Relaxed structures from a DFT study of these cases:
- butyl(dimethylamino)dimethylsilane adsorbed on bare Mo(110)
- the reaction SiMe2(nBu)(NMe2) → C8H20NSi* + H* (by C-H scission; SiMe2(nBu)(NMe2) = butyl(dimethylamino)dimethylsilane) on bare Mo(110)
- the reaction SiMe2(nBu)(NMe2) → SiMe2(nBu)* + NMe2* (SiMe2(nBu)(NMe2) = butyl(dimethylamino)dimethylsilane) on bare Mo(110)

They can include metastable forms and reference structures, such as a clean host or a free molecule. Learned potentials proposed many of the starting structures, and made any amorphous part.

A slab (C8H21Mo64NSi), relaxed in r2SCAN+rVV10 with the first 32 atoms held:
95
Lattice="10.8912 0 0 -3.6304 10.2683 0 0 0 30" pbc="T T F"
Mo 0.908 1.284 6
Mo 3.63 1.284 6
Mo 6.353 1.284 6
Mo 9.076 1.284 6
Mo 0 3.851 6
Mo 2.723 3.851 6
Mo 5.446 3.851 6
Mo 8.168 3.851 6
Mo -0.908 6.418 6
Mo 1.815 6.418 6
Mo 4.538 6.418 6
Mo 7.261 6.418 6
Mo -1.815 8.985 6
Mo 0.908 8.985 6
Mo 3.63 8.985 6
Mo 6.353 8.985 6
Mo 0 0 8.223
Mo 2.723 0 8.223
Mo 5.446 0 8.223
Mo 8.168 0 8.223
Mo -0.908 2.567 8.223
Mo 1.815 2.567 8.223
Mo 4.538 2.567 8.223
Mo 7.261 2.567 8.223
Mo -1.815 5.134 8.223
Mo 0.908 5.134 8.223
Mo 3.63 5.134 8.223
Mo 6.353 5.134 8.223
Mo -2.723 7.701 8.223
Mo 0 7.701 8.223
Mo 2.723 7.701 8.223
Mo 5.446 7.701 8.223
Mo -0.003 3.852 10.449
Mo -0.906 6.418 10.449
Mo 0.909 1.285 10.457
Mo 3.634 1.285 10.452
Mo 6.352 1.285 10.452
Mo 9.078 1.282 10.456
Mo 2.726 3.851 10.453
Mo 5.429 3.865 10.47
Mo 8.164 3.851 10.452
Mo 1.833 6.406 10.466
Mo 4.539 6.413 10.456
Mo 7.26 6.415 10.451
Mo -1.816 8.983 10.459
Mo 0.909 8.985 10.453
Mo 3.626 8.988 10.451
Mo 6.353 8.985 10.455
Mo -0.003 0.006 12.596
Mo 5.444 0 12.582
Mo 8.175 0.006 12.594
Mo 1.799 2.539 12.56
Mo 4.521 2.561 12.593
Mo 7.271 2.553 12.57
Mo 9.974 2.561 12.593
Mo -1.805 5.134 12.571
Mo 0.884 5.125 12.571
Mo 6.354 5.153 12.614
Mo -2.708 7.708 12.587
Mo -0.016 7.709 12.586
Mo 2.718 7.713 12.581
Mo 5.466 7.734 12.552
Mo -0.903 10.256 12.595
Mo 3.631 5.123 12.716
H 6.83 4.736 14.789
H 2.407 7.226 14.886
H 4.286 2.335 14.971
H 1.21 5.175 14.976
N 3.328 5.324 15.116
H 2.051 3.629 15.28
H 4.16 7.279 15.265
H 5.609 0.173 15.4
H 6.298 6.354 15.357
H 6.726 2.399 15.468
C 2.048 4.694 15.512
C 3.225 6.756 15.469
C 6.324 5.292 15.608
H 8.074 0.271 15.758
C 4.643 2.706 15.952
Si 4.675 4.572 16.079
C 6.011 0.581 16.342
C 6.016 2.1 16.254
H 7.02 5.18 16.447
H 2.952 6.892 16.524
C 7.404 0.023 16.589
H 1.842 4.836 16.582
H 3.899 2.318 16.661
H 3.763 9.206 16.694
H 5.319 0.26 17.128
H 6.418 2.509 17.192
H 7.84 0.443 17.5
C 4.408 5.012 17.885
H 4.603 6.067 18.092
H 3.41 4.77 18.255
H 5.12 4.433 18.48

A slab (C8H21Mo64NSi), relaxed in r2SCAN+rVV10 with the first 32 atoms held:
95
Lattice="10.8912 0 0 -3.6304 10.2683 0 0 0 30" pbc="T T F"
Mo 0.908 1.284 6
Mo 3.63 1.284 6
Mo 6.353 1.284 6
Mo 9.076 1.284 6
Mo 0 3.851 6
Mo 2.723 3.851 6
Mo 5.446 3.851 6
Mo 8.168 3.851 6
Mo -0.908 6.418 6
Mo 1.815 6.418 6
Mo 4.538 6.418 6
Mo 7.261 6.418 6
Mo -1.815 8.985 6
Mo 0.908 8.985 6
Mo 3.63 8.985 6
Mo 6.353 8.985 6
Mo 0 0 8.223
Mo 2.723 0 8.223
Mo 5.446 0 8.223
Mo 8.168 0 8.223
Mo -0.908 2.567 8.223
Mo 1.815 2.567 8.223
Mo 4.538 2.567 8.223
Mo 7.261 2.567 8.223
Mo -1.815 5.134 8.223
Mo 0.908 5.134 8.223
Mo 3.63 5.134 8.223
Mo 6.353 5.134 8.223
Mo -2.723 7.701 8.223
Mo 0 7.701 8.223
Mo 2.723 7.701 8.223
Mo 5.446 7.701 8.223
Mo -0.004 3.855 10.449
Mo 0.91 8.983 10.448
Mo 3.627 8.988 10.448
Mo 0.905 1.285 10.455
Mo 3.634 1.284 10.451
Mo 6.345 1.287 10.457
Mo 9.078 1.282 10.453
Mo 8.168 3.847 10.452
Mo 2.73 3.85 10.458
Mo 5.427 3.863 10.47
Mo -0.905 6.42 10.454
Mo 1.834 6.403 10.463
Mo 4.539 6.415 10.452
Mo 7.261 6.413 10.455
Mo -1.815 8.988 10.459
Mo 6.352 8.982 10.458
Mo 1.785 2.538 12.548
Mo 8.177 0.011 12.591
Mo 10.879 0.001 12.598
Mo 4.521 2.566 12.63
Mo 7.287 2.567 12.565
Mo 9.977 2.562 12.598
Mo -1.815 5.135 12.583
Mo 0.894 5.131 12.585
Mo 6.363 5.153 12.589
Mo -2.71 7.697 12.6
Mo -0.015 7.698 12.575
Mo 2.724 7.72 12.567
Mo 5.467 7.724 12.562
Mo 1.825 10.25 12.584
Mo -0.922 10.253 12.579
Mo 3.638 5.148 12.713
H 5.357 2.51 14.724
H 3.559 2.468 14.866
H 1.27 5.556 14.903
H 2.783 7.398 14.995
H 1.647 10.25 15.044
N 3.372 5.362 15.141
H 6.53 5.561 15.064
H 3.525 0.052 15.261
H 1.823 3.905 15.321
H 4.526 7.142 15.282
C 4.5 2.605 15.439
C 1.992 4.967 15.502
C 3.528 6.78 15.528
C 4.479 0.094 15.806
C 6.244 5.123 16.031
Si 4.55 4.357 16.09
H 0.791 8.249 16.243
H 6.995 4.362 16.262
C 4.62 1.463 16.454
H 1.769 5.197 16.552
H 3.336 6.929 16.601
H 6.34 5.925 16.768
C 0.931 9.195 16.772
H 5.585 1.524 16.972
H 3.847 1.57 17.223
H 1.901 9.167 17.276
H 0.154 9.265 17.538
C 4.003 4.351 17.883
H 3.05 3.845 18.045
H 3.925 5.359 18.295
H 4.757 3.821 18.472

A slab (C8H21Mo64NSi), relaxed in r2SCAN+rVV10 with the first 32 atoms held:
95
Lattice="10.8912 0 0 -3.6304 10.2683 0 0 0 30" pbc="T T F"
Mo 0.908 1.284 6
Mo 3.63 1.284 6
Mo 6.353 1.284 6
Mo 9.076 1.284 6
Mo 0 3.851 6
Mo 2.723 3.851 6
Mo 5.446 3.851 6
Mo 8.168 3.851 6
Mo -0.908 6.418 6
Mo 1.815 6.418 6
Mo 4.538 6.418 6
Mo 7.261 6.418 6
Mo -1.815 8.985 6
Mo 0.908 8.985 6
Mo 3.63 8.985 6
Mo 6.353 8.985 6
Mo 0 0 8.223
Mo 2.723 0 8.223
Mo 5.446 0 8.223
Mo 8.168 0 8.223
Mo -0.908 2.567 8.223
Mo 1.815 2.567 8.223
Mo 4.538 2.567 8.223
Mo 7.261 2.567 8.223
Mo -1.815 5.134 8.223
Mo 0.908 5.134 8.223
Mo 3.63 5.134 8.223
Mo 6.353 5.134 8.223
Mo -2.723 7.701 8.223
Mo 0 7.701 8.223
Mo 2.723 7.701 8.223
Mo 5.446 7.701 8.223
Mo 0.906 1.283 10.447
Mo 2.726 3.846 10.442
Mo 4.538 6.418 10.447
Mo 6.353 8.984 10.443
Mo 3.628 1.283 10.453
Mo 6.35 1.284 10.46
Mo 9.075 1.28 10.456
Mo -0.016 3.864 10.464
Mo 5.445 3.854 10.452
Mo 8.172 3.855 10.456
Mo -0.913 6.423 10.459
Mo 1.813 6.421 10.456
Mo 7.278 6.406 10.464
Mo -1.811 8.979 10.457
Mo 0.908 8.981 10.458
Mo 3.632 8.984 10.453
Mo 0.922 5.11 12.542
Mo 0 0.013 12.579
Mo 2.723 0.019 12.583
Mo 5.444 0.022 12.576
Mo 8.181 0.002 12.588
Mo 7.255 2.547 12.568
Mo 1.827 2.56 12.588
Mo 4.527 2.571 12.596
Mo 9.982 2.563 12.583
Mo 3.635 5.121 12.581
Mo 6.337 5.132 12.58
Mo -0.011 7.711 12.629
Mo 2.747 7.698 12.599
Mo 5.451 7.711 12.568
Mo 8.158 7.713 12.581
Mo 9.072 5.139 12.732
H 0.376 6.682 14.542
H 2.778 7.339 14.802
H 7.471 7.846 14.974
H 9.679 3.047 15.109
H -0.1 8.329 15.103
H 7.389 3.639 15.194
N 8.972 5.046 15.202
H 6.862 5.339 15.183
C 0.101 7.297 15.445
H 2.3 8.954 15.398
H 0.04 4.25 15.47
C 7.601 4.637 15.589
C -1 3.976 15.66
C 2.544 7.935 15.718
C 7.947 7.764 15.964
H 4.626 8.403 16.045
Si -1.511 6.583 16.083
H -2.611 8.771 16.231
C 1.327 7.29 16.364
H 1.576 6.258 16.641
C 3.795 7.932 16.577
H -1.137 3.763 16.728
H 7.479 4.601 16.682
H 7.151 7.475 16.657
H 4.091 6.91 16.83
H 1.1 7.814 17.299
H 3.632 8.481 17.508
C -1.292 6.188 17.905
H -0.398 5.602 18.117
H 8.739 5.665 18.327
H -1.197 7.134 18.446

A slab (C8H21Mo64NSi), relaxed in r2SCAN+rVV10 with the first 32 atoms held:
95
Lattice="10.8912 0 0 -3.6304 10.2683 0 0 0 30" pbc="T T F"
Mo 0.908 1.284 6
Mo 3.63 1.284 6
Mo 6.353 1.284 6
Mo 9.076 1.284 6
Mo 0 3.851 6
Mo 2.723 3.851 6
Mo 5.446 3.851 6
Mo 8.168 3.851 6
Mo -0.908 6.418 6
Mo 1.815 6.418 6
Mo 4.538 6.418 6
Mo 7.261 6.418 6
Mo -1.815 8.985 6
Mo 0.908 8.985 6
Mo 3.63 8.985 6
Mo 6.353 8.985 6
Mo 0 0 8.223
Mo 2.723 0 8.223
Mo 5.446 0 8.223
Mo 8.168 0 8.223
Mo -0.908 2.567 8.223
Mo 1.815 2.567 8.223
Mo 4.538 2.567 8.223
Mo 7.261 2.567 8.223
Mo -1.815 5.134 8.223
Mo 0.908 5.134 8.223
Mo 3.63 5.134 8.223
Mo 6.353 5.134 8.223
Mo -2.723 7.701 8.223
Mo 0 7.701 8.223
Mo 2.723 7.701 8.223
Mo 5.446 7.701 8.223
Mo 2.727 3.849 10.45
Mo -0.911 6.415 10.45
Mo 6.355 8.984 10.449
Mo 0.89 1.296 10.466
Mo 3.629 1.282 10.451
Mo 6.354 1.289 10.452
Mo 9.076 1.285 10.452
Mo 8.188 3.837 10.468
Mo -0.007 3.852 10.459
Mo 5.447 3.853 10.453
Mo 1.815 6.417 10.456
Mo 4.534 6.42 10.454
Mo 7.266 6.416 10.451
Mo -1.818 8.983 10.453
Mo 0.908 8.982 10.458
Mo 3.63 8.988 10.457
Mo 5.432 0.002 12.598
Mo 7.257 2.543 12.586
Mo 1.84 2.572 12.577
Mo 4.541 2.565 12.583
Mo -1.807 5.127 12.625
Mo 3.636 5.141 12.594
Mo 6.331 5.133 12.56
Mo 0.926 5.168 12.553
Mo -2.724 7.706 12.574
Mo 0.003 7.717 12.59
Mo 2.726 7.701 12.599
Mo 5.433 7.692 12.586
Mo 4.516 10.246 12.564
Mo -0.889 10.26 12.584
Mo 7.261 10.254 12.572
Mo 9.979 2.566 12.719
H 8.237 4.958 14.717
H 1.598 2.331 14.836
H 0.258 0.395 14.936
H 7.308 1.879 15.145
N -0.513 2.366 15.126
H 0.915 3.946 15.234
H 9.398 0.486 15.298
H -1.024 5.479 15.259
H 6.901 6.864 15.322
C 0.839 2.877 15.435
C 10.368 0.936 15.504
C 8.934 5.007 15.592
H -2.499 7.746 15.599
C 7.552 2.309 16.127
C 7.621 7.145 16.103
Si 9.161 3.242 16.154
H 6.728 2.978 16.391
H 1.116 2.682 16.479
H -0.27 0.798 16.565
C 8.247 5.874 16.66
H 6.361 8.796 16.717
H 7.552 1.481 16.841
H 7.454 5.296 17.155
C 6.913 7.969 17.166
H -1.921 6.125 17.443
H 6.191 7.357 17.713
C -1.089 3.273 17.916
H 7.619 8.382 17.891
H -0.238 3.944 18.045
H -0.803 2.285 18.283
H 9.002 3.635 18.566

A slab (C8H21Mo64NSi), relaxed in r2SCAN+rVV10 with the first 32 atoms held:
95
Lattice="10.8912 0 0 -3.6304 10.2683 0 0 0 30" pbc="T T F"
Mo 0.908 1.284 6
Mo 3.63 1.284 6
Mo 6.353 1.284 6
Mo 9.076 1.284 6
Mo 0 3.851 6
Mo 2.723 3.851 6
Mo 5.446 3.851 6
Mo 8.168 3.851 6
Mo -0.908 6.418 6
Mo 1.815 6.418 6
Mo 4.538 6.418 6
Mo 7.261 6.418 6
Mo -1.815 8.985 6
Mo 0.908 8.985 6
Mo 3.63 8.985 6
Mo 6.353 8.985 6
Mo 0 0 8.223
Mo 2.723 0 8.223
Mo 5.446 0 8.223
Mo 8.168 0 8.223
Mo -0.908 2.567 8.223
Mo 1.815 2.567 8.223
Mo 4.538 2.567 8.223
Mo 7.261 2.567 8.223
Mo -1.815 5.134 8.223
Mo 0.908 5.134 8.223
Mo 3.63 5.134 8.223
Mo 6.353 5.134 8.223
Mo -2.723 7.701 8.223
Mo 0 7.701 8.223
Mo 2.723 7.701 8.223
Mo 5.446 7.701 8.223
Mo -0.003 3.853 10.45
Mo 0.909 1.285 10.455
Mo 3.636 1.28 10.455
Mo 6.352 1.289 10.457
Mo 9.078 1.283 10.455
Mo 2.727 3.848 10.456
Mo 5.444 3.851 10.457
Mo 8.172 3.851 10.452
Mo -0.909 6.418 10.453
Mo 1.817 6.413 10.454
Mo 4.537 6.419 10.455
Mo 7.26 6.414 10.457
Mo -1.815 8.988 10.458
Mo 0.907 8.98 10.454
Mo 3.629 8.984 10.455
Mo 6.351 8.984 10.459
Mo 4.544 2.543 12.621
Mo 1.796 2.555 12.565
Mo 7.266 2.561 12.58
Mo 9.976 2.556 12.582
Mo -1.811 5.139 12.6
Mo 0.903 5.13 12.581
Mo 3.625 5.146 12.604
Mo 6.359 5.139 12.574
Mo -2.726 7.712 12.584
Mo 0.004 7.706 12.584
Mo 2.722 7.712 12.587
Mo 5.449 7.71 12.588
Mo -0.911 10.257 12.583
Mo 1.819 10.257 12.59
Mo 4.537 10.265 12.595
Mo 7.258 10.265 12.597
H 3.991 2.544 14.725
H 3.435 5.133 14.877
H -1.629 5.381 14.933
H 0.806 4.563 15.213
H 1.42 1.326 15.642
H 7.368 3.863 15.651
H 6.938 5.575 15.75
C 4.241 2.673 15.831
H 5.3 2.933 15.89
H -1.08 3.172 15.927
C 3.714 4.992 15.965
H 4.78 5.215 16.039
C 9.045 5.172 16.004
C 7.586 4.801 16.172
H 4.081 1.686 16.263
C 0.586 4.5 16.294
N 3.409 3.67 16.419
C -0.877 4.101 16.478
H 3.149 5.754 16.504
H -1.63 6.124 16.502
C 1.394 1.544 16.716
H 0.744 5.511 16.689
H 0.38 1.327 17.063
Si 1.82 3.321 17.078
H 2.065 0.844 17.219
H 7.325 4.674 17.227
H -1.087 3.88 17.534
C 1.843 3.621 18.922
H 2.16 4.643 19.147
H 2.537 2.942 19.422
H 0.855 3.475 19.365

A slab (C8H21Mo64NSi), relaxed in r2SCAN+rVV10 with the first 32 atoms held:
95
Lattice="10.8912 0 0 -3.6304 10.2683 0 0 0 30" pbc="T T F"
Mo 0.908 1.284 6
Mo 3.63 1.284 6
Mo 6.353 1.284 6
Mo 9.076 1.284 6
Mo 0 3.851 6
Mo 2.723 3.851 6
Mo 5.446 3.851 6
Mo 8.168 3.851 6
Mo -0.908 6.418 6
Mo 1.815 6.418 6
Mo 4.538 6.418 6
Mo 7.261 6.418 6
Mo -1.815 8.985 6
Mo 0.908 8.985 6
Mo 3.63 8.985 6
Mo 6.353 8.985 6
Mo 0 0 8.223
Mo 2.723 0 8.223
Mo 5.446 0 8.223
Mo 8.168 0 8.223
Mo -0.908 2.567 8.223
Mo 1.815 2.567 8.223
Mo 4.538 2.567 8.223
Mo 7.261 2.567 8.223
Mo -1.815 5.134 8.223
Mo 0.908 5.134 8.223
Mo 3.63 5.134 8.223
Mo 6.353 5.134 8.223
Mo -2.723 7.701 8.223
Mo 0 7.701 8.223
Mo 2.723 7.701 8.223
Mo 5.446 7.701 8.223
Mo 6.352 1.285 10.45
Mo 2.725 3.847 10.445
Mo 5.425 3.846 10.446
Mo 8.157 3.849 10.442
Mo 0.902 8.989 10.448
Mo 3.624 8.99 10.445
Mo 0.912 1.283 10.457
Mo 3.631 1.277 10.46
Mo 9.073 1.284 10.45
Mo 0.008 3.849 10.451
Mo -0.911 6.422 10.455
Mo 1.838 6.401 10.465
Mo 4.542 6.407 10.457
Mo 7.26 6.418 10.456
Mo -1.807 8.989 10.453
Mo 6.354 8.985 10.457
Mo 8.165 0.007 12.594
Mo 10.882 0.009 12.586
Mo -0.901 2.565 12.584
Mo 1.813 2.555 12.58
Mo 4.547 2.558 12.559
Mo 7.27 2.592 12.575
Mo -1.767 5.109 12.603
Mo 0.947 5.113 12.587
Mo 6.396 5.19 12.597
Mo -0.039 7.696 12.607
Mo 2.727 7.703 12.572
Mo 8.145 7.689 12.624
Mo 5.392 7.761 12.587
Mo -0.922 10.244 12.599
Mo 1.808 10.255 12.582
Mo 3.654 5.135 12.742
H -0.328 6.01 13.717
C 6.442 6.718 14.355
H 5.768 7.605 14.6
H 7.424 7.05 14.777
N 3.973 5.137 15.138
H 6.617 3.261 15.205
H 4.255 3.031 15.312
H 8.584 4.845 15.272
H 2 5.874 15.348
H 3.248 7.131 15.348
H 2.578 3.581 15.456
H 8.95 2.432 15.637
Si 5.692 5.548 15.626
C 3.612 3.818 15.715
H 0.025 3.971 15.742
C 3.007 6.121 15.694
C 6.718 4.019 15.994
C 8.198 4.361 16.187
C 9.062 3.139 16.471
C -0.359 3.491 16.648
H 0.247 2.601 16.832
H 3.707 3.825 16.811
H 3.016 6.109 16.791
H 6.327 3.557 16.911
H 8.326 5.096 16.991
C 5.6 6.489 17.248
H 5.101 7.455 17.151
H 8.682 2.624 17.361
H -0.213 4.182 17.483
H 6.619 6.683 17.593
H 5.094 5.919 18.032

A slab (C8H21Mo64NSi), relaxed in r2SCAN+rVV10 with the first 32 atoms held:
95
Lattice="10.8912 0 0 -3.6304 10.2683 0 0 0 30" pbc="T T F"
Mo 0.908 1.284 6
Mo 3.63 1.284 6
Mo 6.353 1.284 6
Mo 9.076 1.284 6
Mo 0 3.851 6
Mo 2.723 3.851 6
Mo 5.446 3.851 6
Mo 8.168 3.851 6
Mo -0.908 6.418 6
Mo 1.815 6.418 6
Mo 4.538 6.418 6
Mo 7.261 6.418 6
Mo -1.815 8.985 6
Mo 0.908 8.985 6
Mo 3.63 8.985 6
Mo 6.353 8.985 6
Mo 0 0 8.223
Mo 2.723 0 8.223
Mo 5.446 0 8.223
Mo 8.168 0 8.223
Mo -0.908 2.567 8.223
Mo 1.815 2.567 8.223
Mo 4.538 2.567 8.223
Mo 7.261 2.567 8.223
Mo -1.815 5.134 8.223
Mo 0.908 5.134 8.223
Mo 3.63 5.134 8.223
Mo 6.353 5.134 8.223
Mo -2.723 7.701 8.223
Mo 0 7.701 8.223
Mo 2.723 7.701 8.223
Mo 5.446 7.701 8.223
Mo 0.918 1.277 10.449
Mo 3.627 1.286 10.45
Mo -0.91 6.416 10.443
Mo 7.256 6.418 10.444
Mo 3.627 9 10.439
Mo 6.358 8.983 10.445
Mo 6.345 1.288 10.455
Mo 9.075 1.291 10.452
Mo 0.002 3.842 10.45
Mo 2.73 3.844 10.455
Mo 5.44 3.851 10.478
Mo 8.154 3.855 10.459
Mo 1.829 6.415 10.467
Mo 4.531 6.415 10.477
Mo -1.815 8.98 10.455
Mo 0.917 8.989 10.458
Mo -0.882 2.552 12.55
Mo 5.469 7.734 12.545
Mo 4.535 10.237 12.548
Mo 0.015 0.012 12.582
Mo 2.728 0.015 12.594
Mo 1.851 2.56 12.588
Mo 4.508 2.605 12.626
Mo -1.801 5.142 12.555
Mo 0.887 5.122 12.552
Mo -2.703 7.705 12.576
Mo -0.037 7.721 12.581
Mo 1.82 10.228 12.575
Mo 7.251 2.529 12.669
Mo 3.651 5.19 12.708
Mo 6.375 5.168 12.693
Mo 2.655 7.667 12.662
H 7.996 1.67 14.431
N 3 6.432 14.443
H 1.132 5.347 14.684
H 6.629 6.058 14.685
Si 6.104 3.443 14.809
H 4.841 7.391 14.931
C 1.847 5.991 15.234
C 7.544 2.258 15.301
H 10.055 1.248 15.362
C 6.657 5.18 15.377
C 3.912 7.057 15.408
H 9.201 3.624 15.452
H 1.268 6.838 15.626
H 7.69 5.142 15.723
H 4.27 1.985 15.756
H 3.836 3.692 15.846
H 7.062 1.445 15.856
C 4.661 2.985 15.95
H 3.442 7.937 15.866
C 8.754 2.814 16.048
H 0.649 3.074 16.138
H 2.177 5.369 16.079
H 6.012 5.484 16.204
H 4.176 6.355 16.211
C 9.832 1.765 16.309
C 0.227 2.364 16.857
H 9.442 0.997 16.986
H 0.981 1.596 17.039
H 5.024 3.02 16.984
H 8.439 3.266 16.997
H 0.052 2.898 17.795
